Relaxed structures: F-43m BP(110) on I-42d AgGaTe2(101)

6 cells of BP(110) on 2 of AgGaTe2(101), with [1-10] along [010]; the film is strained by +0.3% and −1.3% in the plane and +0.2% along its normal. The learned potential PET-MAD placed the film on the substrate, for up to three pairs of terminations. DFT then relaxed up to 6 Å on each side of the interface, with the rest of the substrate held and the rest of the film rigid, and the same atoms of each slab alone.

The interface (16 Ag, 84 B, 16 Ga, 84 P and 32 Te atoms), relaxed in r2SCAN+rVV10:
232
Lattice="6.3196 0 0 0 13.6224 0 0 0 57.6" pbc="T T F"
Te 1.66 1.263 6.902
Te 4.82 8.074 6.902
Te 1.593 5.488 7.843
Te 4.753 12.3 7.843
Ga 2.767 3.211 8.113
Ga 5.927 10.022 8.113
Ga 6.292 0.601 8.771
Ga 3.132 7.412 8.771
Te 4.864 2.736 9.534
Te 1.704 9.548 9.534
Ag 0.142 4.957 10.15
Ag 3.301 11.768 10.15
Te 1.432 0.058 10.91
Te 4.592 6.869 10.91
Ag 3.129 2.126 11.614
Ag 6.289 8.937 11.614
Te 1.58 4.276 12.428
Te 4.74 11.087 12.428
Ga 3.16 6.293 13.029
Ga 0 13.104 13.029
Te 4.852 1.551 13.729
Te 1.692 8.362 13.729
Ga 0 3.62 14.429
Ga 3.16 10.432 14.429
Te 4.74 5.638 15.029
Te 1.58 12.449 15.029
Ag 3.16 0.948 15.828
Ag 0 7.759 15.828
Te 1.468 3.017 16.528
Te 4.628 9.828 16.528
Ag 3.16 5.086 17.228
Ag 0 11.897 17.228
Te 4.74 0.396 18.027
Te 1.58 7.207 18.027
Ga 0 2.414 18.628
Ga 3.16 9.225 18.628
Te 4.852 4.483 19.327
Te 1.692 11.294 19.327
Ga 0 6.552 20.027
Ga 3.16 13.363 20.027
Te 1.58 1.758 20.628
Te 4.74 8.569 20.628
Ag 3.16 3.88 21.427
Ag 0 10.691 21.427
Te 1.468 5.949 22.127
Te 4.628 12.76 22.127
Ag 0 1.207 22.826
Ag 3.16 8.018 22.826
Te 4.761 3.285 23.598
Te 1.593 10.158 23.674
Ga 6.27 5.344 24.193
Ga 3.187 12.21 24.258
Te 4.699 7.341 25.003
Te 1.657 0.575 25.071
Ga 6.239 9.399 25.547
Ga 3.111 2.75 25.612
Te 1.962 5.102 25.861
Te 4.729 11.429 26.264
Ag 0.26 13.19 27.337
Te 4.923 2.085 27.404
Ag 0.279 4.087 27.618
Te 0.604 8.077 27.856
Ag 4.129 7.63 28.066
Ag 2.722 12.136 28.129
P 0.189 0.474 29.641
P 3.38 5.155 29.558
P 3.442 9.574 29.626
P 3.354 0.414 29.691
B 4.898 1.575 29.707
P 0.226 5.158 29.748
P 0.365 9.74 29.71
B 1.933 10.776 29.73
B 1.78 1.423 30.008
B 1.823 6.132 30.041
B 4.942 6.16 29.985
B 5 10.562 29.974
P 4.947 2.817 31.221
P 1.803 2.85 31.271
B 0.209 3.947 31.311
B 3.389 3.975 31.268
B 0.25 8.567 31.347
P 1.842 11.869 31.323
P 4.99 11.902 31.35
B 0.26 13.01 31.317
P 4.987 7.447 31.362
P 1.841 7.465 31.363
B 3.432 8.568 31.371
B 3.393 13.01 31.37
P 0.239 0.559 32.898
P 3.4 0.555 32.926
B 1.82 1.698 32.915
B 4.971 1.704 32.88
P 0.234 5.092 32.915
P 3.398 5.105 32.891
B 1.816 6.243 32.934
B 4.984 6.243 32.935
P 0.245 9.671 32.956
P 3.405 9.674 32.958
B 1.822 10.799 32.956
B 4.986 10.796 32.979
P 1.82 2.839 34.52
P 4.98 2.834 34.505
B 0.239 3.979 34.53
B 3.4 3.981 34.516
P 1.82 7.377 34.535
P 4.978 7.377 34.536
B 0.24 8.514 34.536
B 3.4 8.519 34.54
P 1.819 11.935 34.54
B 0.239 13.077 34.531
B 3.4 13.072 34.543
P 4.981 11.94 34.55
P 0.241 0.571 36.135
P 3.4 0.571 36.135
B 1.82 1.713 36.135
B 4.98 1.713 36.135
P 0.241 5.112 36.135
P 3.4 5.112 36.135
B 1.82 6.254 36.135
B 4.98 6.254 36.135
P 0.241 9.653 36.135
P 3.4 9.653 36.135
B 1.82 10.794 36.135
B 4.98 10.794 36.135
P 1.82 2.842 37.738
P 4.98 2.842 37.738
B 0.24 3.983 37.739
B 3.4 3.983 37.739
P 1.82 7.383 37.738
P 4.98 7.383 37.738
B 0.24 8.524 37.739
B 3.4 8.524 37.739
P 1.82 11.923 37.738
P 4.98 11.923 37.738
B 0.24 13.065 37.739
B 3.4 13.065 37.739
P 0.241 0.571 39.342
P 3.4 0.571 39.342
B 1.82 1.713 39.342
B 4.98 1.713 39.342
P 0.241 5.112 39.342
P 3.4 5.112 39.342
B 1.82 6.254 39.342
B 4.98 6.254 39.342
P 0.241 9.653 39.342
P 3.4 9.653 39.342
B 1.82 10.794 39.342
B 4.98 10.794 39.342
P 1.82 2.842 40.945
P 4.98 2.842 40.945
B 0.24 3.983 40.945
B 3.4 3.983 40.945
P 1.82 7.383 40.945
P 4.98 7.383 40.945
B 0.24 8.524 40.945
B 3.4 8.524 40.945
P 1.82 11.923 40.945
P 4.98 11.923 40.945
B 0.24 13.065 40.945
B 3.4 13.065 40.945
P 0.241 0.571 42.548
P 3.4 0.571 42.548
B 1.82 1.713 42.548
B 4.98 1.713 42.548
P 0.241 5.112 42.548
P 3.4 5.112 42.548
B 1.82 6.254 42.548
B 4.98 6.254 42.548
P 0.241 9.653 42.548
P 3.4 9.653 42.548
B 1.82 10.794 42.548
B 4.98 10.794 42.548
P 1.82 2.842 44.151
P 4.98 2.842 44.151
B 0.24 3.983 44.152
B 3.4 3.983 44.152
P 1.82 7.383 44.151
P 4.98 7.383 44.151
B 0.24 8.524 44.152
B 3.4 8.524 44.152
P 1.82 11.923 44.151
P 4.98 11.923 44.151
B 0.24 13.065 44.152
B 3.4 13.065 44.152
P 0.241 0.571 45.755
P 3.4 0.571 45.755
B 1.82 1.713 45.755
B 4.98 1.713 45.755
P 0.241 5.112 45.755
P 3.4 5.112 45.755
B 1.82 6.254 45.755
B 4.98 6.254 45.755
P 0.241 9.653 45.755
P 3.4 9.653 45.755
B 1.82 10.794 45.755
B 4.98 10.794 45.755
B 0.241 3.98 47.347
B 3.4 3.98 47.347
B 0.241 8.521 47.347
B 3.4 8.521 47.347
B 0.241 13.062 47.347
B 3.4 13.062 47.347
P 1.821 2.838 47.361
P 4.981 2.838 47.361
P 1.821 7.378 47.361
P 4.981 7.378 47.361
P 1.821 11.919 47.361
P 4.981 11.919 47.361
P 0.241 0.597 48.96
P 3.401 0.597 48.96
B 1.821 1.713 48.98
B 4.981 1.713 48.98
P 0.241 5.138 48.96
P 3.401 5.138 48.96
B 1.821 6.254 48.98
B 4.981 6.254 48.98
P 0.241 9.679 48.96
P 3.401 9.679 48.96
B 1.821 10.795 48.98
B 4.981 10.795 48.98
B 0.24 3.739 50.23
B 3.4 3.739 50.23
B 0.24 8.28 50.23
B 3.4 8.28 50.23
B 0.24 12.821 50.23
B 3.4 12.821 50.23
P 1.82 2.791 50.703
P 4.98 2.791 50.703
P 1.82 7.332 50.703
P 4.98 7.332 50.703
P 1.82 11.873 50.703
P 4.98 11.873 50.703

The strained slab of F-43m BP(110) alone (84 B and 84 P atoms), relaxed in r2SCAN+rVV10:
168
Lattice="6.3196 0 0 0 13.6224 0 0 0 34.56" pbc="T T F"
P 0.231 0.486 6.715
P 3.39 0.486 6.715
P 0.231 5.026 6.715
P 3.391 5.027 6.715
P 0.23 9.567 6.715
P 3.39 9.568 6.715
B 1.81 1.437 7.197
B 4.97 1.437 7.197
B 1.81 5.978 7.197
B 4.971 5.978 7.197
B 1.81 10.519 7.196
B 4.97 10.518 7.197
P 1.811 2.846 8.457
P 4.97 2.846 8.457
B 0.231 3.96 8.451
B 3.391 3.96 8.451
P 1.811 7.387 8.457
P 4.97 7.387 8.457
B 0.23 8.501 8.451
B 3.39 8.501 8.451
P 1.81 11.928 8.457
P 4.97 11.928 8.457
B 0.23 13.042 8.451
B 3.39 13.042 8.45
P 3.39 0.55 10.056
P 0.231 0.55 10.056
B 1.81 1.687 10.075
B 4.97 1.687 10.074
P 0.23 5.091 10.056
P 3.39 5.091 10.056
B 1.81 6.228 10.074
B 4.97 6.228 10.075
P 0.23 9.632 10.056
P 3.39 9.632 10.056
B 1.81 10.769 10.074
B 4.97 10.769 10.075
P 1.81 2.825 11.669
P 4.97 2.824 11.668
B 0.23 3.964 11.666
B 3.39 3.965 11.666
P 1.81 7.365 11.668
P 4.97 7.366 11.669
B 0.23 8.505 11.666
B 3.39 8.505 11.666
P 1.81 11.906 11.668
P 4.97 11.906 11.669
B 0.23 13.046 11.666
B 3.39 13.046 11.666
P 0.23 0.551 13.269
P 3.39 0.551 13.269
B 1.81 1.692 13.269
B 4.969 1.692 13.269
P 0.23 5.092 13.269
P 3.39 5.092 13.269
B 1.81 6.233 13.269
B 4.969 6.233 13.269
P 0.23 9.632 13.269
P 3.39 9.632 13.269
B 1.81 10.774 13.269
B 4.969 10.774 13.269
P 1.81 2.821 14.873
P 4.97 2.821 14.873
B 0.23 3.963 14.873
B 3.389 3.963 14.873
P 1.81 7.362 14.873
P 4.97 7.362 14.873
B 0.23 8.504 14.873
B 3.389 8.504 14.873
P 1.81 11.903 14.873
P 4.97 11.903 14.873
B 0.23 13.044 14.873
B 3.389 13.044 14.873
P 0.23 0.551 16.476
P 3.39 0.551 16.476
B 1.81 1.692 16.476
B 4.969 1.692 16.476
P 0.23 5.092 16.476
P 3.39 5.092 16.476
B 1.81 6.233 16.476
B 4.969 6.233 16.476
P 0.23 9.632 16.476
P 3.39 9.632 16.476
B 1.81 10.774 16.476
B 4.969 10.774 16.476
P 1.81 2.821 18.079
P 4.97 2.821 18.079
B 0.23 3.963 18.079
B 3.389 3.963 18.079
P 1.81 7.362 18.079
P 4.97 7.362 18.079
B 0.23 8.504 18.079
B 3.389 8.504 18.079
P 1.81 11.903 18.079
P 4.97 11.903 18.079
B 0.23 13.044 18.079
B 3.389 13.044 18.079
P 0.23 0.551 19.682
P 3.39 0.551 19.682
B 1.81 1.692 19.682
B 4.969 1.692 19.682
P 0.23 5.092 19.682
P 3.39 5.092 19.682
B 1.81 6.233 19.682
B 4.969 6.233 19.682
P 0.23 9.632 19.682
P 3.39 9.632 19.682
B 1.81 10.774 19.682
B 4.969 10.774 19.682
P 1.81 2.821 21.285
P 4.97 2.821 21.285
B 0.23 3.963 21.286
B 3.389 3.963 21.286
P 1.81 7.362 21.285
P 4.97 7.362 21.285
B 0.23 8.504 21.286
B 3.389 8.504 21.286
P 1.81 11.903 21.285
P 4.97 11.903 21.285
B 0.23 13.044 21.286
B 3.389 13.044 21.286
P 0.23 0.551 22.889
P 3.39 0.551 22.889
B 1.81 1.692 22.889
B 4.969 1.692 22.889
P 0.23 5.092 22.889
P 3.39 5.092 22.889
B 1.81 6.233 22.889
B 4.969 6.233 22.889
P 0.23 9.632 22.889
P 3.39 9.632 22.889
B 1.81 10.774 22.889
B 4.969 10.774 22.889
P 1.81 2.817 24.495
P 4.97 2.817 24.495
B 0.23 3.96 24.481
B 3.39 3.96 24.481
P 1.81 7.358 24.495
P 4.97 7.358 24.495
B 0.23 8.5 24.481
B 3.39 8.5 24.481
P 1.81 11.899 24.495
P 4.97 11.899 24.495
B 0.23 13.041 24.481
B 3.39 13.041 24.481
P 0.231 0.577 26.094
P 3.39 0.577 26.094
B 1.811 1.693 26.114
B 4.97 1.693 26.114
P 0.231 5.117 26.094
P 3.39 5.117 26.094
B 1.811 6.233 26.114
B 4.97 6.233 26.114
P 0.231 9.658 26.094
P 3.39 9.658 26.094
B 1.811 10.774 26.114
B 4.97 10.774 26.114
B 0.229 3.719 27.364
B 3.389 3.719 27.364
B 0.229 8.259 27.364
B 3.389 8.259 27.364
B 0.229 12.8 27.364
B 3.389 12.8 27.364
P 1.81 2.771 27.837
P 4.97 2.771 27.837
P 1.81 7.312 27.837
P 4.97 7.312 27.837
P 1.81 11.853 27.837
P 4.97 11.853 27.837

The interface (16 Ag, 84 B, 16 Ga, 84 P and 32 Te atoms), relaxed in r2SCAN+rVV10:
232
Lattice="6.3196 0 0 0 13.6224 0 0 0 57.6" pbc="T T F"
Te 4.111 4.024 6.84
Te 0.951 10.836 6.84
Ag 6.155 2.561 7.564
Ag 2.995 9.372 7.564
Ag 5.965 5.405 8.27
Ag 2.805 12.217 8.27
Te 1.735 1.196 8.752
Te 4.894 8.007 8.752
Ga 3.245 3.361 9.201
Ga 0.085 10.172 9.201
Te 1.73 5.393 10.016
Te 4.889 12.204 10.016
Ga 0.014 0.698 10.693
Ga 3.174 7.51 10.693
Te 4.747 2.707 11.282
Te 1.588 9.518 11.282
Ag 0 4.827 12.099
Ag 3.16 11.638 12.099
Te 1.468 0.085 12.798
Te 4.628 6.896 12.798
Ag 3.16 2.155 13.498
Ag 0 8.966 13.498
Te 1.58 4.276 14.297
Te 4.74 11.087 14.297
Ga 3.16 6.293 14.898
Ga 0 13.104 14.898
Te 4.852 1.551 15.598
Te 1.692 8.362 15.598
Ga 0 3.62 16.297
Ga 3.16 10.432 16.297
Te 4.74 5.638 16.898
Te 1.58 12.449 16.898
Ag 3.16 0.948 17.697
Ag 0 7.759 17.697
Te 1.468 3.017 18.397
Te 4.628 9.828 18.397
Ag 3.16 5.086 19.097
Ag 0 11.897 19.097
Te 4.74 0.396 19.896
Te 1.58 7.207 19.896
Ga 0 2.414 20.496
Ga 3.16 9.225 20.496
Te 4.852 4.483 21.196
Te 1.692 11.294 21.196
Ga 0 6.552 21.896
Ga 3.16 13.363 21.896
Te 1.58 1.758 22.497
Te 4.74 8.569 22.497
Ag 0.077 10.65 23.344
Ag 3.645 3.568 23.567
Te 4.69 12.753 23.902
Te 1.42 5.761 23.994
Ag 5.803 1.629 24.516
Ag 3.114 7.815 24.591
Te 1.679 10.004 25.507
Ga 3.022 12.237 25.914
Te 1.885 0.928 26.034
Ga 6.122 5.608 26.082
Te 4.659 3.497 26.164
Te 4.643 7.554 27.128
Ga 6.284 9.645 27.438
Te 5.178 11.989 27.482
Te 1.777 6.095 28.007
Ga 1.945 1.567 28.472
P 3.4 8.992 29.601
P 3.52 4.341 29.735
B 1.865 7.766 29.718
P 0.298 8.906 29.661
B 5.054 12.536 29.707
P 0.375 0.003 29.75
P 3.438 0.006 29.751
B 1.99 3.169 29.831
P 0.497 4.363 29.751
B 4.973 7.898 29.761
B 5.146 3.486 29.998
B 1.903 12.588 30.125
P 5.046 11.246 31.234
B 0.361 5.527 31.341
B 3.502 5.521 31.33
P 5.071 6.641 31.257
P 1.925 6.668 31.329
B 0.301 10.081 31.269
B 3.481 10.056 31.286
P 1.904 11.163 31.338
B 0.383 1.014 31.446
B 3.512 1.039 31.426
P 5.124 2.13 31.363
P 1.94 2.155 31.45
B 1.922 7.819 32.92
B 5.078 7.795 32.896
P 0.326 8.948 32.897
P 3.508 8.951 32.909
B 5.079 12.326 32.914
B 1.931 3.295 33.001
B 5.091 3.288 32.973
P 0.347 4.42 32.962
P 3.511 4.423 32.956
B 1.923 12.343 32.961
P 0.34 13.468 32.975
P 3.514 13.48 32.964
P 1.924 6.691 34.54
P 5.083 6.686 34.533
B 0.34 10.065 34.529
B 3.509 10.06 34.539
P 1.928 11.2 34.55
P 5.082 11.206 34.533
B 0.343 0.989 34.564
B 3.507 0.991 34.561
P 1.925 2.132 34.566
P 5.085 2.131 34.555
B 3.506 5.549 34.554
B 0.344 5.551 34.554
B 1.925 3.264 36.151
B 5.085 3.264 36.151
P 0.346 4.405 36.151
P 3.506 4.405 36.151
B 1.925 7.804 36.151
B 5.085 7.804 36.151
P 0.346 8.946 36.151
P 3.506 8.946 36.151
B 1.925 12.345 36.151
B 5.085 12.345 36.151
P 0.346 13.487 36.151
P 3.506 13.487 36.151
B 0.345 0.993 37.754
B 3.505 0.993 37.754
P 1.926 2.135 37.754
P 5.085 2.135 37.754
B 0.345 5.534 37.754
B 3.505 5.534 37.754
P 1.926 6.676 37.754
P 5.085 6.676 37.754
B 0.345 10.075 37.754
B 3.505 10.075 37.754
P 1.926 11.216 37.754
P 5.085 11.216 37.754
B 1.925 3.264 39.358
B 5.085 3.264 39.358
P 0.346 4.405 39.358
P 3.506 4.405 39.358
B 1.925 7.804 39.358
B 5.085 7.804 39.358
P 0.346 8.946 39.358
P 3.506 8.946 39.358
B 1.925 12.345 39.358
B 5.085 12.345 39.358
P 0.346 13.487 39.358
P 3.506 13.487 39.358
B 0.345 0.993 40.961
B 3.505 0.993 40.961
P 1.926 2.135 40.961
P 5.085 2.135 40.961
B 0.345 5.534 40.961
B 3.505 5.534 40.961
P 1.926 6.676 40.961
P 5.085 6.676 40.961
B 0.345 10.075 40.961
B 3.505 10.075 40.961
P 1.926 11.216 40.961
P 5.085 11.216 40.961
B 1.925 3.264 42.564
B 5.085 3.264 42.564
P 0.346 4.405 42.564
P 3.506 4.405 42.564
B 1.925 7.804 42.564
B 5.085 7.804 42.564
P 0.346 8.946 42.564
P 3.506 8.946 42.564
B 1.925 12.345 42.564
B 5.085 12.345 42.564
P 0.346 13.487 42.564
P 3.506 13.487 42.564
B 0.345 0.993 44.167
B 3.505 0.993 44.167
P 1.926 2.135 44.167
P 5.085 2.135 44.167
B 0.345 5.534 44.167
B 3.505 5.534 44.167
P 1.926 6.676 44.167
P 5.085 6.676 44.167
B 0.345 10.075 44.167
B 3.505 10.075 44.167
P 1.926 11.216 44.167
P 5.085 11.216 44.167
B 1.925 3.264 45.771
B 5.085 3.264 45.771
P 0.346 4.405 45.771
P 3.506 4.405 45.771
B 1.925 7.804 45.771
B 5.085 7.804 45.771
P 0.346 8.946 45.771
P 3.506 8.946 45.771
B 1.925 12.345 45.771
B 5.085 12.345 45.771
P 0.346 13.487 45.771
P 3.506 13.487 45.771
B 0.346 0.996 47.363
B 3.506 0.996 47.363
P 1.926 2.139 47.376
P 5.086 2.139 47.376
B 0.346 5.537 47.363
B 3.506 5.537 47.363
P 1.926 6.68 47.376
P 5.086 6.68 47.376
B 0.346 10.078 47.363
B 3.506 10.078 47.363
P 1.926 11.221 47.376
P 5.086 11.221 47.376
B 1.926 3.264 48.996
B 5.086 3.264 48.996
P 0.346 4.38 48.976
P 3.506 4.38 48.976
B 1.926 7.804 48.996
B 5.086 7.804 48.996
P 0.346 8.92 48.976
P 3.506 8.92 48.976
B 1.926 12.345 48.996
B 5.086 12.345 48.996
P 0.346 13.461 48.976
P 3.506 13.461 48.976
B 0.345 1.238 50.245
B 3.505 1.238 50.245
B 0.345 5.778 50.245
B 3.505 5.778 50.245
B 0.345 10.319 50.245
B 3.505 10.319 50.245
P 1.926 2.185 50.719
P 5.085 2.185 50.719
P 1.926 6.726 50.719
P 5.085 6.726 50.719
P 1.926 11.267 50.719
P 5.085 11.267 50.719
